Relaxed structures from a DFT study of these cases:
- (dimethylamino)trimethylsilane adsorbed on Ge(100)-(2×1), with one H on each dimer atom
- the reaction Ge-H* + SiMe3(NMe2) → Ge-SiMe3* + HNMe2 (SiMe3(NMe2) = (dimethylamino)trimethylsilane) on Ge(100)-(2×1), with one H on each dimer atom
- the reaction Ge-H* + SiMe3(NMe2) → Ge-NMe2* + SiHMe3 (SiMe3(NMe2) = (dimethylamino)trimethylsilane) on Ge(100)-(2×1), with one H on each dimer atom

They can include metastable forms and reference structures, such as a clean host or a free molecule. Learned potentials proposed many of the starting structures, and made any amorphous part.

A slab (C2Ge56H29N), relaxed in r2SCAN+rVV10 with the first 32 atoms held:
88
Lattice="11.3135 0 0 0 11.3135 0 0 0 32.5" pbc="T T F"
H 3.677 0.848 6.007
H 9.331 0.846 6
H 4.808 1.98 6.007
H 10.467 1.982 6
H 0.846 3.674 6
H 6.505 3.677 6.007
H 1.982 4.811 6
H 7.637 4.808 6.007
H 3.674 6.503 6
H 9.334 6.505 6.007
H 4.811 7.639 6
H 10.465 7.637 6.007
H 0.848 9.334 6.007
H 6.503 9.331 6
H 1.98 10.465 6.007
H 7.639 10.467 6
Ge 2.828 0 6.937
Ge 8.485 0 6.937
Ge 0 2.828 6.937
Ge 5.657 2.828 6.937
Ge 2.828 5.657 6.937
Ge 8.485 5.657 6.937
Ge 0 8.485 6.937
Ge 5.657 8.485 6.937
Ge 1.414 1.414 8.352
Ge 7.071 1.414 8.352
Ge 4.243 4.243 8.352
Ge 9.899 4.243 8.352
Ge 1.414 7.071 8.352
Ge 7.071 7.071 8.352
Ge 4.243 9.899 8.352
Ge 9.899 9.899 8.352
Ge 11.291 0.022 9.758
Ge 8.506 2.81 9.758
Ge 2.806 2.85 9.758
Ge 0.02 5.634 9.759
Ge 5.637 5.679 9.758
Ge 2.851 8.463 9.755
Ge 8.463 8.507 9.76
Ge 5.679 11.29 9.758
Ge 4.243 1.412 11.082
Ge 7.076 4.249 11.089
Ge 9.897 7.069 11.087
Ge 1.417 9.899 11.08
Ge 4.245 7.075 11.249
Ge 9.896 1.414 11.25
Ge 1.413 4.242 11.253
Ge 7.068 9.896 11.256
Ge 5.66 2.826 12.44
Ge 0.006 8.482 12.44
Ge 2.829 11.312 12.446
Ge 8.479 5.669 12.462
Ge 11.31 2.824 12.71
Ge 2.835 5.658 12.702
Ge 5.657 8.48 12.719
Ge 8.484 11.312 12.712
Ge 1.491 1.329 13.999
Ge 6.988 1.497 14.005
Ge 4.325 4.159 13.988
Ge 9.818 4.32 14.002
Ge 7.156 7.007 14.034
Ge 1.347 7.154 13.995
Ge 9.994 9.824 13.993
Ge 4.162 9.983 14.008
Ge 3.349 2.308 15.247
Ge 5.113 0.547 15.26
Ge 7.951 3.362 15.264
Ge 6.179 5.123 15.255
Ge 10.821 6.16 15.259
Ge 9.082 7.95 15.276
Ge 2.297 9.018 15.266
Ge 0.533 10.784 15.267
H 8.127 10.421 16.419
H 5.472 0.198 16.715
H 2.976 2.689 16.691
H 8.329 2.983 16.708
H 5.773 5.469 16.699
H 11.217 5.781 16.697
H 2.674 8.634 16.707
H 0.148 11.166 16.705
H 6.782 9.341 16.851
N 8.744 8.503 17.017
C 7.821 9.62 17.099
H 7.363 7.082 17.823
H 9.075 6.608 17.863
C 8.391 7.452 17.959
H 7.82 10.027 18.116
H 8.474 7.837 18.981
